Relaxed crystal structures

YCo5 (P6/mmm), relaxed in r2SCAN:
{"group": "P6/mmm", "cell": {"a": 4.96, "c": 3.892}, "sites": [["Y", "1a", 0, 0, 0], ["Co", "2c", "1/3", "2/3", 0], ["Co", "3g", 0.5, 0, 0.5]]}

YCo3 (R-3m), relaxed in r2SCAN:
{"group": "R-3m", "cell": {"a": 5.036, "c": 24.076}, "sites": [["Y", "3a", 0, 0, 0], ["Y", "6c", 0, 0, 0.142], ["Co", "3b", 0, 0, 0.5], ["Co", "6c", 0, 0, 0.3276], ["Co", "18h", 0.493, 0.507, 0.0802]]}

YCo4B (P6/mmm), relaxed in r2SCAN:
{"group": "P6/mmm", "cell": {"a": 5.02, "c": 6.774}, "sites": [["Y", "1a", 0, 0, 0], ["Y", "1b", 0, 0, 0.5], ["Co", "2c", "1/3", "2/3", 0], ["Co", "6i", 0.5, 0, 0.2848], ["B", "2d", "1/3", "2/3", 0.5]]}

YCo3Cu2 (P6/mmm), relaxed in r2SCAN:
{"group": "P6/mmm", "cell": {"a": 4.872, "c": 4.109}, "sites": [["Y", "1a", 0, 0, 0], ["Cu", "2c", "1/3", "2/3", 0], ["Co", "3g", 0.5, 0, 0.5]]}

YCo4Ni (P6/mmm), relaxed in r2SCAN:
{"group": "P6/mmm", "cell": {"a": 4.892, "c": 7.922}, "sites": [["Y", "1a", 0, 0, 0], ["Y", "1b", 0, 0, 0.5], ["Co", "2c", "1/3", "2/3", 0], ["Co", "6i", 0.5, 0, 0.2492], ["Ni", "2d", "1/3", "2/3", 0.5]]}

YCo4Cu (P-3m1), relaxed in r2SCAN:
{"group": "P-3m1", "cell": {"a": 4.86, "c": 8.102}, "sites": [["Y", "1a", 0, 0, 0], ["Y", "1b", 0, 0, 0.5], ["Co", "2d", "1/3", "2/3", 0.0065], ["Co", "6i", 0.5011, 0.4989, 0.2462], ["Cu", "2d", "1/3", "2/3", 0.4989]]}

YCo4Cu (Cmmm), relaxed in r2SCAN:
{"group": "Cmmm", "cell": {"a": 4.849, "b": 8.479, "c": 8.072}, "sites": [["Y", "2a", 0, 0, 0], ["Y", "2d", 0, 0, 0.5], ["Co", "4i", 0, 0.3172, 0], ["Cu", "4j", 0, 0.333, 0.5], ["Co", "4l", 0, 0.5, 0.2442], ["Co", "8m", 0.25, 0.25, 0.2466]]}

YCo3Pt2 (P6/mmm), relaxed in r2SCAN:
{"group": "P6/mmm", "cell": {"a": 5.019, "c": 4.298}, "sites": [["Y", "1a", 0, 0, 0], ["Pt", "2c", "1/3", "2/3", 0], ["Co", "3g", 0.5, 0, 0.5]]}

Y2Co3 (Cmce), relaxed in r2SCAN:
{"group": "Cmce", "cell": {"a": 5.863, "b": 9.147, "c": 6.74}, "sites": [["Y", "8f", 0, 0.1726, 0.4067], ["Co", "4a", 0, 0, 0], ["Co", "8e", 0.25, 0.4312, 0.25]]}

Y2Co3Ni (R-3m), relaxed in r2SCAN:
{"group": "R-3m", "cell": {"a": 4.932, "c": 13.247}, "sites": [["Y", "6c", 0, 0, 0.3806], ["Ni", "3a", 0, 0, 0], ["Co", "9d", 0.5, 0, 0.5]]}

Y2Co3Ir (R-3m), relaxed in r2SCAN:
{"group": "R-3m", "cell": {"a": 4.975, "c": 13.628}, "sites": [["Y", "6c", 0, 0, 0.3811], ["Ir", "3a", 0, 0, 0], ["Co", "9d", 0.5, 0, 0.5]]}

Y3Co7Ni2 (R3m), relaxed in r2SCAN:
{"group": "R3m", "cell": {"a": 4.902, "c": 25.067}, "sites": [["Y", "3a", 0, 0, 0], ["Y", "3a", 0, 0, 0.1384], ["Y", "3a", 0, 0, 0.8583], ["Ni", "3a", 0, 0, 0.499], ["Co", "3a", 0, 0, 0.3268], ["Ni", "3a", 0, 0, 0.666], ["Co", "9b", 0.4985, 0.5015, 0.0792], ["Co", "9b", 0.502, 0.498, 0.9183]]}

YCo4Cu (P-6m2), relaxed in r2SCAN:
{"group": "P-6m2", "cell": {"a": 4.91, "c": 3.953}, "sites": [["Y", "1a", 0, 0, 0], ["Co", "1c", "1/3", "2/3", 0], ["Co", "3k", 0.4992, 0.5008, 0.5], ["Cu", "1e", "2/3", "1/3", 0]]}

YCo4Ni (P6/mmm), relaxed in PBE:
{"group": "P6/mmm", "cell": {"a": 4.887, "c": 7.981}, "sites": [["Y", "1a", 0, 0, 0], ["Y", "1b", 0, 0, 0.5], ["Co", "2c", "1/3", "2/3", 0], ["Co", "6i", 0.5, 0, 0.249], ["Ni", "2d", "1/3", "2/3", 0.5]]}
